Relaxed surfaces of MgAlAsTe (R3m)

Miller indices refer to the conventional cell with roughly a = 4.2 Å, c = 21.1 Å. A slab's termination, or an adsorbate's site, needn't be the most stable one. Unless it was free, the lattice is the bulk crystal's, which may come from another functional.

A (11-20) slab (7 Al, 7 As, 7 Mg and 7 Te atoms), relaxed in r2SCAN+rVV10:
28
Lattice="7.2492 0 0 2.4164 7.1917 0 0 0 26.876" pbc="T T F"
Te 4.881 5.847 6.651
As 7.29 2.646 7.179
Mg 0.227 0.105 7.352
Al 5.151 3.504 7.817
Mg 5.961 7.08 8.94
Te 8.419 5.903 9.141
As 3.532 2.498 9.349
Al 1.113 3.225 9.285
Te 4.809 5.927 11.219
Mg 9.593 7.158 11.292
As 7.195 2.564 11.391
Al 4.78 3.239 11.4
As 3.549 2.54 13.438
Al 1.148 3.271 13.438
Te 8.423 5.935 13.438
Mg 5.952 7.119 13.438
As 7.195 2.564 15.485
Al 4.78 3.239 15.476
Mg 9.593 7.158 15.584
Te 4.809 5.927 15.657
As 3.532 2.498 17.527
Al 1.113 3.225 17.591
Te 8.419 5.903 17.735
Mg 5.961 7.08 17.936
Al 5.151 3.504 19.059
Mg 0.227 0.105 19.524
As 7.29 2.646 19.697
Te 4.881 5.847 20.225

A (01-18) slab (7 Al, 7 As, 7 Mg and 7 Te atoms), relaxed in r2SCAN+rVV10 with the first 12 atoms held:
28
Lattice="4.1853 0 0 0 12.0476 0 0 0 27.5801" pbc="T T F"
Te 0 2.016 11.487
Al 2.093 9.57 11.519
As 0 8.183 11.68
Mg 2.093 3.729 11.765
Al 0 6.662 13.683
Te 2.093 11.156 13.651
As 2.093 5.275 13.843
Mg 0 0.821 13.929
Al 2.093 3.754 15.847
Te 0 8.248 15.815
As 0 2.367 16.007
Mg 2.093 9.961 16.093
Te 0 8.023 6.799
As 0 1.686 7.364
Mg 2.093 9.499 7.545
Al 2.093 2.803 7.991
Te 2.093 5.055 9.292
Mg 0 6.912 9.329
Al 0 0.337 9.425
As 2.093 11.07 9.572
Al 0 0.89 18.034
As 2.093 11.635 18.008
Te 2.093 5.296 18.068
Mg 0 7.114 18.356
Al 2.093 9.81 19.615
Mg 2.093 3.331 19.903
As 0 8.775 20.319
Te 0 1.812 20.554
